Relaxed structures: F-43m AlAs(110) on R-3m CdCN2(11-20)

4 cells of AlAs(110) on 3 of CdCN2(11-20), with [1-11] along [4-40-1]; the film is strained by +1.6% and −3.3% in the plane and +0.5% along its normal. The learned potential PET-MAD placed the film on the substrate, for up to three pairs of terminations. DFT then relaxed up to 6 Å on each side of the interface, with the rest of the substrate held and the rest of the film rigid, and the same atoms of each slab alone.

The strained slab of F-43m AlAs(110) alone (36 Al and 36 As atoms), relaxed in r2SCAN+rVV10:
72
Lattice="-7.6398 5.6427 0 -8.178 -5.6427 0 0 0 30.24" pbc="T T F"
As -8.09 -5.066 6.841
As -11.775 0.577 6.841
As -7.82 0.577 6.841
As -3.866 0.577 6.841
Al -10.055 -3.888 7.529
Al -6.1 -3.888 7.529
Al -9.785 1.755 7.529
Al -5.831 1.755 7.529
Al -11.88 -0.623 8.988
Al -7.925 -0.623 8.988
Al -3.971 -0.623 8.988
Al -7.656 5.02 8.988
As -9.931 -2.059 9.1
As -5.976 -2.06 9.1
As -9.662 3.583 9.101
As -5.707 3.583 9.1
As -8.097 -4.915 11.069
Al -10.048 -3.474 11.114
Al -6.094 -3.474 11.114
As -11.783 0.727 11.069
As -7.828 0.727 11.069
As -3.874 0.727 11.069
Al -9.779 2.168 11.114
Al -5.825 2.169 11.114
As -9.937 -2.068 13.105
As -5.983 -2.068 13.105
Al -11.886 -0.64 13.105
Al -7.931 -0.64 13.105
Al -3.977 -0.64 13.105
As -9.668 3.575 13.105
As -5.714 3.575 13.105
Al -7.662 5.003 13.105
As -8.095 -4.889 15.119
Al -10.043 -3.461 15.119
Al -6.089 -3.461 15.119
As -11.78 0.754 15.119
As -7.825 0.753 15.119
As -3.871 0.754 15.119
Al -9.774 2.182 15.119
Al -5.82 2.182 15.119
As -9.937 -2.068 17.133
As -5.983 -2.068 17.133
Al -11.886 -0.64 17.133
Al -7.931 -0.64 17.133
Al -3.977 -0.64 17.133
As -9.668 3.575 17.133
As -5.714 3.575 17.133
Al -7.662 5.003 17.133
Al -10.046 -3.477 19.123
Al -6.091 -3.477 19.123
Al -9.777 2.166 19.123
Al -5.822 2.166 19.123
As -8.097 -4.917 19.165
As -11.782 0.725 19.165
As -7.828 0.725 19.165
As -3.873 0.725 19.165
As -9.93 -2.062 21.132
As -5.976 -2.062 21.132
As -9.661 3.581 21.132
As -5.707 3.581 21.132
Al -11.876 -0.625 21.253
Al -7.922 -0.625 21.253
Al -3.967 -0.625 21.253
Al -7.653 5.018 21.253
Al -10.049 -3.898 22.701
Al -6.095 -3.898 22.701
Al -9.78 1.745 22.701
Al -5.825 1.745 22.701
As -8.085 -5.068 23.392
As -11.771 0.575 23.392
As -7.816 0.575 23.392
As -3.862 0.575 23.392
